Relaxed structures from a DFT study of interstitial O in amorphous In-Ga oxide (In:Ga = 1:5)

They can include metastable forms and reference structures, such as a clean host or a free molecule. Learned potentials proposed many of the starting structures, and made any amorphous part.

A periodic cell (Ga60In12O109), relaxed in r2SCAN:
181
Lattice="13.0567 0 0 0 13.0567 0 0 0 13.0567" pbc="T T T"
Ga 11.408 1.136 0.084
O 5.172 10.668 0.081
O 12.507 10.263 0.241
O 12.628 2.504 0.305
Ga 9.57 5.293 0.345
O 6.09 5.591 0.518
In 1.062 11.547 0.504
O 1.741 0.491 0.594
In 7.146 10.404 0.658
Ga 6.294 1.341 0.835
Ga 12.175 4.221 0.762
O 4.567 0.465 0.928
O 12.777 7.446 0.918
O 9.819 8.699 0.954
Ga 2.263 4.044 1.219
O 3.376 5.452 1.257
O 0.616 4.879 1.55
O 10.836 0.278 1.584
Ga 2.995 8.743 1.578
Ga 9.63 11.869 1.59
Ga 3.004 1.054 1.773
O 10.658 4.48 1.772
O 8.657 6.178 1.846
O 4.555 7.819 1.825
O 2.277 10.362 1.85
In 11.624 9.203 1.903
Ga 6.81 5.5 2.193
O 7.895 11.941 2.198
Ga 8.802 7.964 2.339
O 7.281 9.023 2.265
O 2.935 2.763 2.355
Ga 0.464 6.651 2.379
O 6.747 1.509 2.575
O 2.064 7.514 2.619
O 10.751 10.97 2.692
O 0.326 11.823 2.692
O 7.68 4.002 2.861
Ga 3.414 6.28 2.913
Ga 5.78 8.301 3.124
Ga 11.777 12.601 3.14
O 5.172 4.538 3.319
O 13.027 8.861 3.415
Ga 1.155 10.307 3.36
O 2.677 0.275 3.456
In 9.564 4.54 3.511
Ga 7.174 12.965 3.503
O 6.636 6.713 3.602
O 10.121 8.142 3.587
O 12.679 1.302 3.67
Ga 6.336 3.017 3.717
O 2.316 4.904 3.696
O 5.533 12.175 3.761
Ga 3.508 3.504 4.14
O 12.939 6.227 4.07
O 4.865 9.355 4.271
Ga 4.294 0.338 4.379
Ga 1.261 1.028 4.436
O 4.768 2.081 4.372
O 4.096 6.948 4.478
O 9.765 2.708 4.598
O 10.703 13.047 4.603
Ga 0.816 4.69 4.785
O 2.184 10.106 4.799
Ga 11.42 1.934 4.91
Ga 5.417 5.708 4.922
O 1.902 2.687 5.027
O 12.205 3.826 5.043
O 7.77 0.623 5.101
Ga 13.022 7.786 5.158
Ga 5.161 10.873 5.238
Ga 10.11 8.844 5.255
O 9.639 5.421 5.423
Ga 3.32 8.496 5.447
O 6.907 3.33 5.507
O 4.349 4.359 5.743
O 9.352 10.45 5.72
Ga 8.4 2.281 5.762
O 11.878 9.157 5.767
O 1.64 7.656 5.934
O 4.171 12.47 5.926
O 0.969 12.993 5.911
O 6.828 10.999 6.009
Ga 10.14 12.094 6.053
Ga 11.304 4.965 6.264
O 6.521 6.315 6.304
O 1.552 4.86 6.537
O 8.856 8.025 6.455
O 3.944 9.977 6.533
In 2.31 11.424 6.453
Ga 8.367 6.2 6.561
O 12.06 6.627 6.604
O 11.408 1.418 6.72
Ga 5.279 3.112 6.792
Ga 2.052 3.108 6.903
Ga 7.915 9.698 6.902
In 6.923 12.855 6.91
O 3.857 7.365 7.103
O 11.57 11.795 7.235
Ga 12.874 0.386 7.324
Ga 2.246 6.438 7.305
Ga 12.252 10.084 7.341
O 3.607 2.346 7.356
O 8.985 12.781 7.396
O 6.023 1.507 7.516
O 8.845 2.499 7.583
Ga 5.629 7.337 7.576
O 0.721 2.199 7.728
O 6.337 9.013 7.664
O 0.953 10.31 7.665
O 11.303 4.177 7.873
Ga 10.685 2.506 8.1
O 8.413 5.235 8.135
O 5.931 4.027 8.321
Ga 12.179 7.052 8.419
In 4.593 10.163 8.446
O 3.041 12.096 8.426
In 4.238 0.73 8.518
O 11.48 8.816 8.519
O 8.933 10.239 8.482
O 5.728 12.04 8.512
Ga 7.663 3.493 8.699
O 0.943 6.656 8.725
O 3.418 5.323 8.814
Ga 9.292 11.972 8.995
O 0.359 12.95 9.013
O 5.795 6.93 9.349
O 2.538 4.278 9.422
Ga 9.839 8.935 9.42
Ga 0.286 2.467 9.47
In 1.57 11.096 9.549
O 11.606 1.768 9.57
Ga 5.302 5.169 9.68
O 10.993 6.391 9.68
O 8.315 7.944 9.812
O 3.05 9.631 9.772
In 8.786 5.942 10.062
O 4.516 2.068 10.208
O 9.76 3.901 10.215
O 0.002 4.208 10.211
Ga 1.313 5.55 10.152
Ga 6.271 11.689 10.24
O 7.589 2.272 10.263
O 5.748 9.951 10.296
O 7.934 12.339 10.254
Ga 12.136 12.817 10.327
O 10.377 12.338 10.399
Ga 11.369 4.784 10.524
O 1.643 1.984 10.63
O 7.002 4.902 10.639
O 12.884 11.051 10.635
Ga 6.584 8.274 10.66
Ga 3.252 3.191 10.995
O 0.062 8.178 11.123
Ga 6.059 1.546 11.162
O 10.397 9.292 11.153
O 5.161 12.83 11.157
O 4.464 4.678 11.308
Ga 8.966 2.799 11.448
Ga 12.184 9.652 11.554
O 5.089 7.829 11.716
In 3.874 9.52 11.659
O 1.829 5.992 11.821
Ga 8.878 12.804 11.793
O 12.687 0.338 12.038
O 9.159 6.549 12.088
O 2.713 11.385 12.13
O 9.859 1.345 12.154
O 7.558 9.027 12.169
Ga 9.255 8.372 12.294
Ga 1.059 1.708 12.391
Ga 6.602 4.348 12.36
O 11.25 4.895 12.387
O 7.258 0.579 12.522
Ga 0.917 7.465 12.509
O 5.8 2.688 12.697
O 2.398 3.074 12.713
In 4.142 6.336 12.668
Ga 4.277 12.216 12.694
O 8.414 3.881 12.847
O 2.599 8.283 12.891
O 9.03 11.398 12.972

A periodic cell (Ga60In12O109), relaxed in HSE06:
181
Lattice="13.0567 0 0 0 13.0567 0 0 0 13.0567" pbc="T T T"
Ga 11.4 1.14 0.079
O 5.217 10.672 0.076
O 12.544 10.274 0.242
O 12.616 2.505 0.318
Ga 9.563 5.293 0.35
O 6.084 5.582 0.521
In 1.103 11.534 0.543
O 1.728 0.493 0.588
In 7.168 10.39 0.661
Ga 6.298 1.351 0.836
Ga 12.163 4.213 0.785
O 4.57 0.478 0.936
O 12.793 7.46 0.92
O 9.842 8.686 0.949
Ga 2.261 4.058 1.206
O 3.365 5.473 1.247
O 0.61 4.881 1.545
O 10.841 0.277 1.579
Ga 2.99 8.73 1.58
Ga 9.631 11.879 1.591
Ga 2.995 1.073 1.754
O 10.646 4.488 1.788
O 8.642 6.185 1.835
O 4.553 7.827 1.843
In 11.641 9.212 1.888
O 2.285 10.346 1.88
Ga 6.805 5.508 2.195
O 7.908 11.937 2.209
O 2.927 2.776 2.337
Ga 8.813 7.964 2.329
O 7.289 9.016 2.26
Ga 0.465 6.646 2.374
O 6.763 1.513 2.571
O 2.06 7.507 2.617
O 10.765 10.97 2.665
O 0.333 11.811 2.711
O 7.671 4.013 2.87
Ga 3.411 6.281 2.916
Ga 5.785 8.309 3.127
Ga 11.78 12.594 3.136
O 5.17 4.54 3.316
O 2.677 0.291 3.435
O 13.018 8.864 3.417
Ga 1.156 10.293 3.378
In 9.551 4.518 3.515
Ga 7.183 12.97 3.502
O 6.618 6.713 3.602
O 10.107 8.147 3.59
O 12.679 1.29 3.676
Ga 6.327 3.018 3.716
O 2.317 4.899 3.693
O 5.55 12.175 3.766
Ga 3.508 3.499 4.129
O 12.947 6.228 4.065
O 4.759 2.071 4.335
O 4.887 9.346 4.297
Ga 4.294 0.328 4.353
Ga 1.265 1.023 4.431
O 4.082 6.946 4.483
O 9.766 2.703 4.606
O 10.705 13.032 4.599
Ga 0.818 4.694 4.782
O 2.189 10.093 4.811
Ga 11.42 1.925 4.903
Ga 5.406 5.712 4.92
O 1.908 2.678 5.021
O 12.21 3.827 5.033
O 7.779 0.607 5.108
Ga 13.019 7.779 5.157
Ga 5.161 10.873 5.245
Ga 10.096 8.84 5.254
O 9.628 5.415 5.413
O 6.903 3.304 5.502
Ga 3.32 8.494 5.464
O 4.361 4.343 5.728
O 9.34 10.442 5.723
Ga 8.396 2.267 5.761
O 11.864 9.134 5.77
O 1.633 7.655 5.94
O 4.149 12.449 5.887
O 0.979 12.995 5.908
O 6.814 10.998 6.044
Ga 10.135 12.083 6.049
Ga 11.298 4.96 6.244
O 6.513 6.308 6.308
In 2.312 11.422 6.446
O 1.563 4.856 6.526
O 8.844 8.019 6.45
O 3.943 9.975 6.55
Ga 8.359 6.196 6.557
O 12.06 6.613 6.6
O 11.416 1.414 6.708
Ga 5.278 3.111 6.797
Ga 2.048 3.1 6.888
Ga 7.912 9.69 6.913
In 6.928 12.851 6.92
O 3.851 7.356 7.104
O 11.572 11.783 7.211
Ga 12.878 0.387 7.313
Ga 2.238 6.436 7.302
Ga 12.246 10.075 7.33
O 3.603 2.359 7.366
O 8.982 12.764 7.401
O 5.992 1.482 7.49
O 8.84 2.492 7.581
Ga 5.622 7.333 7.581
O 0.945 10.317 7.649
O 0.722 2.205 7.728
O 6.333 9.005 7.674
O 11.279 4.172 7.846
Ga 10.688 2.501 8.08
O 8.409 5.239 8.139
O 5.94 4.01 8.328
Ga 12.173 7.038 8.41
In 4.605 10.174 8.448
O 3.022 12.126 8.405
In 4.224 0.74 8.512
O 11.48 8.804 8.511
O 8.944 10.228 8.486
O 5.714 12.048 8.525
Ga 7.677 3.5 8.701
O 0.939 6.65 8.721
O 3.419 5.297 8.825
Ga 9.286 11.961 9.001
O 0.341 12.946 8.997
O 2.546 4.303 9.441
O 5.799 6.921 9.35
Ga 9.852 8.93 9.429
Ga 0.275 2.484 9.464
In 1.557 11.107 9.511
O 11.603 1.778 9.55
Ga 5.307 5.162 9.679
O 10.994 6.386 9.678
O 8.327 7.942 9.831
O 3.067 9.697 9.786
In 8.784 5.944 10.063
O 4.5 2.051 10.216
O 9.756 3.916 10.234
O 13.043 4.225 10.2
Ga 1.303 5.556 10.156
Ga 6.264 11.695 10.248
O 7.584 2.282 10.266
O 5.758 9.953 10.297
O 7.933 12.324 10.26
Ga 12.132 12.826 10.32
O 10.375 12.348 10.39
O 1.621 2.005 10.633
Ga 11.361 4.796 10.551
O 7.005 4.906 10.645
O 12.901 11.068 10.633
Ga 6.587 8.278 10.668
Ga 3.244 3.19 10.991
O 0.072 8.198 11.131
Ga 6.055 1.554 11.164
O 10.416 9.29 11.157
O 5.177 12.835 11.179
O 4.465 4.676 11.307
Ga 8.958 2.803 11.45
Ga 12.204 9.673 11.555
O 5.08 7.836 11.713
In 3.879 9.53 11.667
O 1.825 6.009 11.815
Ga 8.87 12.811 11.793
O 12.668 0.375 12.016
O 9.178 6.543 12.083
O 9.852 1.349 12.152
O 7.572 9.009 12.181
O 2.75 11.374 12.197
Ga 9.272 8.364 12.289
Ga 1.044 1.712 12.388
Ga 6.605 4.35 12.362
O 11.249 4.893 12.41
O 7.263 0.6 12.523
Ga 0.927 7.479 12.509
O 5.807 2.692 12.695
O 2.389 3.077 12.708
In 4.155 6.33 12.66
Ga 4.312 12.214 12.719
O 8.412 3.884 12.849
O 2.605 8.298 12.891
O 9.019 11.412 12.978

A periodic cell (Ga60In12O108), relaxed in r2SCAN:
180
Lattice="13.0567 0 0 0 13.0567 0 0 0 13.0567" pbc="T T T"
Ga 11.415 1.098 0.075
O 5.174 10.668 0.064
O 12.5 10.246 0.208
O 12.62 2.48 0.271
Ga 9.635 5.309 0.376
In 1.036 11.567 0.434
O 1.775 0.495 0.602
O 6.084 5.584 0.562
In 7.149 10.405 0.632
Ga 6.286 1.342 0.828
Ga 12.211 4.186 0.794
O 4.577 0.454 0.928
O 12.846 7.41 0.905
O 9.852 8.666 0.954
Ga 2.34 4.021 1.164
O 3.369 5.492 1.215
O 0.674 4.814 1.548
Ga 2.972 8.728 1.538
O 10.819 0.288 1.591
Ga 9.62 11.872 1.601
Ga 3.022 1.048 1.802
O 10.703 4.491 1.807
O 4.549 7.832 1.843
O 2.264 10.361 1.776
O 8.674 6.178 1.862
In 11.657 9.2 1.874
Ga 6.81 5.536 2.239
O 7.305 9.038 2.243
O 7.878 11.965 2.19
O 3.024 2.779 2.33
Ga 8.821 7.967 2.348
Ga 0.524 6.569 2.355
O 6.714 1.54 2.576
O 2.072 7.527 2.631
O 0.317 11.847 2.617
O 10.754 10.962 2.676
O 7.684 4.026 2.884
Ga 3.451 6.305 2.895
Ga 5.796 8.342 3.101
Ga 11.781 12.606 3.136
O 5.184 4.6 3.344
Ga 1.17 10.362 3.302
O 13.034 8.925 3.403
O 2.68 0.329 3.507
In 9.58 4.554 3.526
Ga 7.157 12.992 3.489
O 6.648 6.769 3.629
O 10.119 8.117 3.615
O 12.685 1.3 3.682
Ga 6.325 3.055 3.723
O 2.355 4.952 3.695
O 5.516 12.217 3.782
O 12.971 6.202 4.053
Ga 3.477 3.528 4.195
O 4.874 9.419 4.222
Ga 4.292 0.383 4.433
O 4.775 2.129 4.436
Ga 1.272 1.131 4.49
O 4.088 7.003 4.499
O 9.768 2.691 4.56
O 10.703 13.03 4.606
O 2.244 10.221 4.717
Ga 0.862 4.58 4.801
Ga 11.426 1.94 4.908
Ga 5.399 5.753 4.944
O 1.859 2.8 5.021
O 12.183 3.833 5.032
O 7.755 0.619 5.097
Ga 12.981 7.809 5.053
Ga 5.169 10.905 5.24
Ga 3.311 8.599 5.311
Ga 10.079 8.817 5.282
O 6.923 3.339 5.52
O 9.63 5.413 5.451
Ga 8.414 2.268 5.722
O 9.322 10.422 5.738
O 4.351 4.4 5.777
O 1.615 7.813 5.82
O 11.851 9.145 5.757
O 0.994 13.031 5.922
Ga 10.152 12.056 6.048
O 4.21 12.502 5.98
O 6.812 10.988 6.053
Ga 11.324 4.982 6.259
O 6.499 6.309 6.338
In 2.31 11.446 6.446
O 8.841 7.992 6.501
O 3.937 9.964 6.506
O 1.575 4.932 6.551
Ga 8.343 6.162 6.598
O 12.102 6.633 6.603
O 11.449 1.434 6.718
Ga 5.279 3.099 6.749
Ga 7.883 9.664 6.929
In 6.952 12.861 6.924
Ga 2.077 6.62 7.152
O 3.775 7.291 7.206
O 11.569 11.778 7.234
Ga 12.926 0.447 7.336
O 3.624 2.283 7.259
Ga 12.257 10.076 7.323
Ga 2.162 3.361 7.367
O 9.002 12.754 7.395
O 8.883 2.454 7.539
O 6.131 1.569 7.567
Ga 5.554 7.289 7.607
O 0.965 10.29 7.636
O 6.288 8.965 7.669
O 0.758 2.254 7.774
O 11.297 4.196 7.868
Ga 10.716 2.516 8.093
O 8.349 5.143 8.153
O 5.876 4.024 8.347
Ga 12.185 7.062 8.425
In 4.593 10.158 8.431
O 3.056 12.07 8.419
In 4.259 0.712 8.486
O 11.471 8.817 8.511
O 8.89 10.21 8.508
O 5.731 12.055 8.51
Ga 7.597 3.337 8.583
O 0.97 6.692 8.698
Ga 9.313 11.941 8.991
O 0.364 12.918 9
O 2.522 4.16 9.208
O 5.766 6.88 9.375
Ga 9.824 8.897 9.412
Ga 0.263 2.471 9.512
In 1.579 11.07 9.531
O 11.6 1.74 9.566
O 10.998 6.399 9.678
Ga 5.505 5.112 9.792
O 8.309 7.88 9.798
O 3.064 9.609 9.761
Ga 1.433 5.447 10.008
In 8.821 5.88 10.051
O 4.513 2.041 10.173
O 7.595 2.304 10.249
O 0.018 4.217 10.222
Ga 6.28 11.69 10.238
O 7.943 12.349 10.238
O 9.846 3.918 10.273
O 5.768 9.945 10.284
Ga 12.153 12.784 10.326
O 10.394 12.296 10.4
O 1.612 1.882 10.629
Ga 11.425 4.845 10.601
O 12.905 11.021 10.626
Ga 6.601 8.26 10.668
Ga 3.164 3.18 10.803
O 7.053 4.928 10.804
O 4.339 4.699 11.15
O 0.029 8.141 11.092
O 10.385 9.273 11.14
Ga 6.052 1.569 11.158
O 5.186 12.834 11.167
Ga 9.002 2.793 11.434
Ga 12.176 9.625 11.53
O 1.884 5.998 11.687
O 5.117 7.826 11.738
In 3.888 9.512 11.65
Ga 8.882 12.797 11.784
O 12.705 0.268 12.067
O 9.882 1.321 12.121
O 9.186 6.521 12.092
O 2.716 11.387 12.093
O 7.582 9.014 12.161
Ga 9.273 8.342 12.297
Ga 1.087 1.699 12.402
O 11.329 4.968 12.449
Ga 0.926 7.413 12.442
O 7.276 0.618 12.51
Ga 6.739 4.33 12.515
O 2.398 3.1 12.63
In 4.093 6.296 12.562
O 5.818 2.718 12.698
Ga 4.269 12.218 12.684
O 8.521 3.837 12.904
O 2.603 8.251 12.851
O 9.02 11.4 12.976

A periodic cell (Ga60In12O109, charge -1, net moment 1 μB), relaxed in r2SCAN:
181
Lattice="13.0567 0 0 0 13.0567 0 0 0 13.0567" pbc="T T T"
In 1.01 11.456 0.006
O 5.226 10.603 0.129
Ga 11.324 1.092 0.247
O 12.426 10.166 0.286
O 12.585 2.435 0.396
Ga 9.544 5.266 0.362
O 6.08 5.577 0.521
In 7.203 10.37 0.649
O 1.708 0.344 0.657
Ga 6.36 1.331 0.825
Ga 12.149 4.165 0.802
O 4.624 0.436 0.903
O 12.766 7.36 0.882
O 9.789 8.674 0.956
Ga 2.282 3.96 1.168
O 3.382 5.386 1.244
O 0.637 4.803 1.506
Ga 2.846 8.807 1.558
Ga 9.645 11.841 1.615
O 10.693 0.344 1.767
Ga 3.033 0.931 1.757
O 10.643 4.436 1.814
O 8.636 6.131 1.849
O 4.442 7.893 1.786
O 2.002 10.405 1.754
In 11.608 9.12 1.919
Ga 6.786 5.431 2.198
O 7.252 8.966 2.237
O 7.917 11.852 2.241
O 2.968 2.676 2.283
Ga 0.437 6.556 2.337
Ga 8.767 7.913 2.327
O 6.769 1.46 2.579
O 2.003 7.478 2.559
O 10.845 10.977 2.674
O 7.688 3.954 2.883
Ga 3.341 6.253 2.879
Ga 5.725 8.27 3.069
O 5.185 4.467 3.304
Ga 11.694 12.621 3.279
O 2.733 0.217 3.449
O 13.012 8.885 3.443
Ga 1.097 10.367 3.4
In 9.564 4.481 3.55
O 0.36 12.037 3.476
Ga 7.167 12.909 3.511
O 6.578 6.682 3.561
O 10.102 8.101 3.567
O 12.581 1.374 3.702
Ga 6.345 2.964 3.737
O 2.294 4.831 3.656
O 5.525 12.121 3.766
O 12.935 6.195 4.048
Ga 3.462 3.403 4.1
Ga 1.143 0.742 4.334
O 4.924 9.283 4.335
Ga 4.305 0.302 4.409
O 4.779 2.04 4.376
O 4.051 6.905 4.419
O 9.756 2.681 4.672
O 2.272 10.078 4.73
O 10.641 13.037 4.735
Ga 0.808 4.635 4.773
Ga 5.366 5.666 4.886
Ga 11.424 1.956 5.015
O 1.865 2.565 4.969
O 7.706 0.605 5.113
O 12.181 3.836 5.074
Ga 13.006 7.773 5.14
Ga 10.071 8.773 5.253
Ga 5.165 10.84 5.26
O 9.633 5.421 5.427
Ga 3.322 8.484 5.415
O 6.907 3.292 5.537
O 9.247 10.371 5.621
O 4.314 4.307 5.715
Ga 8.393 2.222 5.815
O 11.826 9.125 5.765
O 1.632 7.634 5.891
O 4.191 12.444 5.958
O 1.019 13.036 6.035
O 6.804 10.995 6.063
Ga 10.027 11.993 6.063
Ga 11.297 4.988 6.281
O 6.486 6.27 6.27
In 2.296 11.386 6.433
O 1.584 4.803 6.509
O 8.838 7.965 6.473
O 3.925 9.958 6.55
Ga 8.328 6.147 6.561
O 12.082 6.626 6.616
O 11.489 1.435 6.816
Ga 2.099 3.03 6.807
Ga 5.277 3.084 6.773
Ga 7.903 9.666 6.91
O 3.853 7.333 7.022
In 6.92 12.844 6.964
O 3.642 2.254 7.296
Ga 2.227 6.421 7.266
Ga 13.05 0.61 7.448
Ga 12.186 10.026 7.361
O 8.948 12.767 7.396
Ga 5.608 7.315 7.537
O 11.175 11.539 7.475
O 6.09 1.537 7.601
O 8.873 2.483 7.62
O 6.32 8.983 7.641
O 0.908 10.234 7.594
O 0.847 2.234 7.869
O 11.32 4.21 7.89
O 8.353 5.165 8.12
Ga 10.717 2.546 8.181
O 5.846 4.019 8.333
In 4.614 10.163 8.448
O 3.009 12.084 8.417
In 4.249 0.694 8.538
Ga 12.217 6.992 8.466
O 8.914 10.179 8.489
O 5.722 12.037 8.543
O 11.51 8.752 8.566
Ga 7.58 3.419 8.674
O 0.969 6.603 8.708
O 3.37 5.575 8.939
Ga 9.642 11.879 8.868
O 0.146 12.625 8.917
O 5.79 6.944 9.32
Ga 9.836 8.861 9.398
In 1.548 11.013 9.475
O 11.749 1.876 9.597
Ga 0.501 2.738 9.613
O 2.311 3.707 9.739
Ga 5.261 5.207 9.664
O 10.934 6.399 9.674
O 3.071 9.57 9.727
O 8.314 7.881 9.804
In 8.776 5.876 10.041
Ga 1.651 5.478 10.065
Ga 6.46 11.631 10.193
O 8.126 12.26 10.174
O 4.519 1.927 10.301
O 7.605 2.266 10.259
O 9.814 3.891 10.251
O 0.028 4.4 10.311
O 5.799 9.933 10.277
Ga 12.277 0.136 10.409
O 10.578 12.365 10.383
O 6.982 4.896 10.617
Ga 11.382 4.859 10.603
Ga 6.606 8.252 10.642
O 1.05 1.387 10.739
O 0.225 10.998 11.028
Ga 3.431 3.177 11.111
O 13.013 8.07 11.11
O 10.393 9.305 11.126
Ga 6.144 1.465 11.181
O 5.363 12.739 11.174
O 4.534 4.681 11.352
Ga 8.979 2.784 11.459
In 3.909 9.51 11.623
Ga 12.181 9.607 11.567
O 5.106 7.814 11.704
Ga 9.046 12.746 11.698
O 1.992 6.029 11.787
O 2.89 11.393 12.047
O 9.919 1.344 12.13
O 9.167 6.518 12.082
O 7.59 9.011 12.142
O 12.522 0.094 12.326
Ga 6.564 4.343 12.334
Ga 9.281 8.34 12.274
Ga 0.919 7.407 12.45
O 7.38 0.613 12.525
Ga 0.975 1.577 12.531
O 11.225 4.877 12.457
O 2.349 2.95 12.645
O 5.798 2.659 12.687
In 4.122 6.377 12.697
Ga 4.425 12.171 12.683
O 8.386 3.865 12.843
O 2.532 8.366 12.851
O 9.083 11.407 12.978

A periodic cell (Ga60In12O109, charge -1, net moment 1 μB), relaxed in HSE06:
181
Lattice="13.0567 0 0 0 13.0567 0 0 0 13.0567" pbc="T T T"
O 5.266 10.61 0.119
Ga 11.322 1.075 0.244
O 12.45 10.165 0.28
O 12.574 2.422 0.407
Ga 9.543 5.267 0.372
O 6.07 5.566 0.526
O 1.709 0.344 0.637
In 7.22 10.357 0.652
Ga 6.362 1.334 0.825
Ga 12.137 4.143 0.829
O 4.627 0.442 0.907
O 12.784 7.365 0.884
O 9.813 8.662 0.955
Ga 2.284 3.969 1.157
O 3.368 5.407 1.231
O 0.631 4.794 1.503
Ga 2.838 8.804 1.555
Ga 9.642 11.848 1.619
Ga 3.026 0.943 1.74
O 10.697 0.338 1.769
O 10.636 4.446 1.837
O 8.621 6.139 1.839
O 4.434 7.908 1.809
O 1.997 10.4 1.758
In 11.625 9.131 1.907
Ga 6.783 5.441 2.202
O 7.26 8.963 2.236
O 2.962 2.684 2.265
Ga 0.444 6.543 2.329
Ga 8.779 7.915 2.32
O 7.923 11.849 2.25
O 6.781 1.464 2.576
O 1.996 7.477 2.553
O 10.854 10.978 2.655
O 7.679 3.966 2.894
Ga 3.34 6.263 2.874
Ga 5.729 8.282 3.072
O 5.182 4.467 3.303
Ga 11.693 12.611 3.287
O 2.727 0.232 3.43
O 13.005 8.903 3.445
Ga 1.104 10.372 3.405
O 0.357 12.033 3.494
Ga 7.17 12.913 3.509
In 9.551 4.453 3.559
O 2.296 4.831 3.647
O 6.555 6.685 3.56
O 10.091 8.108 3.571
O 12.58 1.364 3.711
Ga 6.334 2.965 3.736
O 5.535 12.123 3.771
O 12.945 6.2 4.042
Ga 3.462 3.401 4.09
Ga 1.143 0.734 4.333
O 4.768 2.031 4.343
Ga 4.298 0.294 4.386
O 4.035 6.902 4.426
O 4.934 9.278 4.353
O 9.759 2.672 4.686
O 2.278 10.082 4.734
O 10.647 13.017 4.745
Ga 0.812 4.638 4.765
Ga 5.353 5.67 4.882
Ga 11.43 1.954 5.014
O 1.87 2.568 4.966
O 7.716 0.582 5.119
O 12.187 3.84 5.062
Ga 13.001 7.779 5.125
Ga 10.055 8.773 5.252
Ga 5.158 10.842 5.264
O 9.621 5.413 5.418
Ga 3.324 8.49 5.421
O 6.903 3.262 5.533
O 9.229 10.364 5.629
O 4.329 4.291 5.704
Ga 8.388 2.2 5.815
O 11.81 9.108 5.77
O 1.621 7.655 5.887
O 4.166 12.427 5.924
O 1.031 13.043 6.037
O 6.785 10.987 6.094
Ga 10.018 11.981 6.07
Ga 11.293 4.989 6.258
O 6.477 6.258 6.274
In 2.295 11.386 6.432
O 1.596 4.81 6.492
O 8.825 7.959 6.467
Ga 8.32 6.143 6.559
O 12.086 6.615 6.61
O 3.919 9.96 6.563
O 11.508 1.434 6.809
Ga 2.103 3.037 6.796
Ga 5.282 3.079 6.779
Ga 7.896 9.655 6.921
O 3.839 7.329 7.025
In 6.92 12.831 6.973
Ga 2.202 6.439 7.242
O 3.641 2.275 7.311
Ga 12.176 10.011 7.361
O 8.939 12.755 7.402
Ga 0.017 0.625 7.451
Ga 5.595 7.303 7.541
O 11.151 11.51 7.481
O 6.058 1.504 7.575
O 8.873 2.477 7.616
O 6.312 8.967 7.645
O 0.893 10.258 7.592
O 0.85 2.253 7.866
O 11.293 4.212 7.86
O 8.355 5.174 8.13
Ga 10.726 2.545 8.155
O 5.87 3.997 8.345
In 4.631 10.159 8.445
O 2.978 12.13 8.399
In 4.239 0.705 8.533
Ga 12.209 6.971 8.457
O 8.914 10.165 8.494
O 11.505 8.731 8.559
O 5.702 12.036 8.552
Ga 7.613 3.432 8.68
O 0.969 6.593 8.698
O 3.393 5.583 8.945
Ga 9.637 11.868 8.871
O 0.124 12.639 8.921
O 5.795 6.934 9.321
Ga 9.842 8.858 9.406
In 1.544 11.039 9.455
O 11.74 1.902 9.582
Ga 0.509 2.761 9.611
O 2.297 3.725 9.743
Ga 5.299 5.195 9.674
O 10.937 6.387 9.677
O 3.091 9.627 9.728
O 8.324 7.878 9.827
In 8.784 5.881 10.049
Ga 1.635 5.48 10.068
Ga 6.448 11.636 10.199
O 8.12 12.242 10.181
O 4.506 1.919 10.305
O 7.604 2.279 10.263
O 9.806 3.908 10.277
O 0.012 4.415 10.305
O 5.811 9.931 10.278
Ga 12.258 0.185 10.4
O 10.567 12.387 10.374
O 6.996 4.906 10.638
Ga 11.374 4.866 10.635
O 1.008 1.402 10.741
Ga 6.611 8.255 10.654
O 0.273 10.971 11.034
Ga 3.419 3.183 11.095
O 13.013 8.058 11.12
O 10.411 9.3 11.129
Ga 6.139 1.477 11.182
O 5.374 12.749 11.188
O 4.538 4.674 11.342
Ga 8.977 2.785 11.468
In 3.912 9.515 11.62
Ga 12.202 9.603 11.566
O 5.097 7.818 11.703
Ga 9.038 12.749 11.695
O 2.003 6.045 11.775
O 9.915 1.343 12.135
O 9.196 6.514 12.082
O 2.92 11.381 12.086
O 7.603 8.99 12.161
O 12.512 0.091 12.313
Ga 6.576 4.34 12.348
Ga 9.298 8.333 12.274
O 7.383 0.633 12.522
Ga 0.964 1.58 12.53
O 11.225 4.863 12.484
Ga 0.932 7.414 12.453
O 2.341 2.955 12.636
O 5.807 2.662 12.688
In 4.126 6.364 12.675
Ga 4.451 12.169 12.698
O 2.536 8.378 12.848
O 8.39 3.865 12.854
O 9.07 11.42 12.986
In 1.029 11.449 13.052
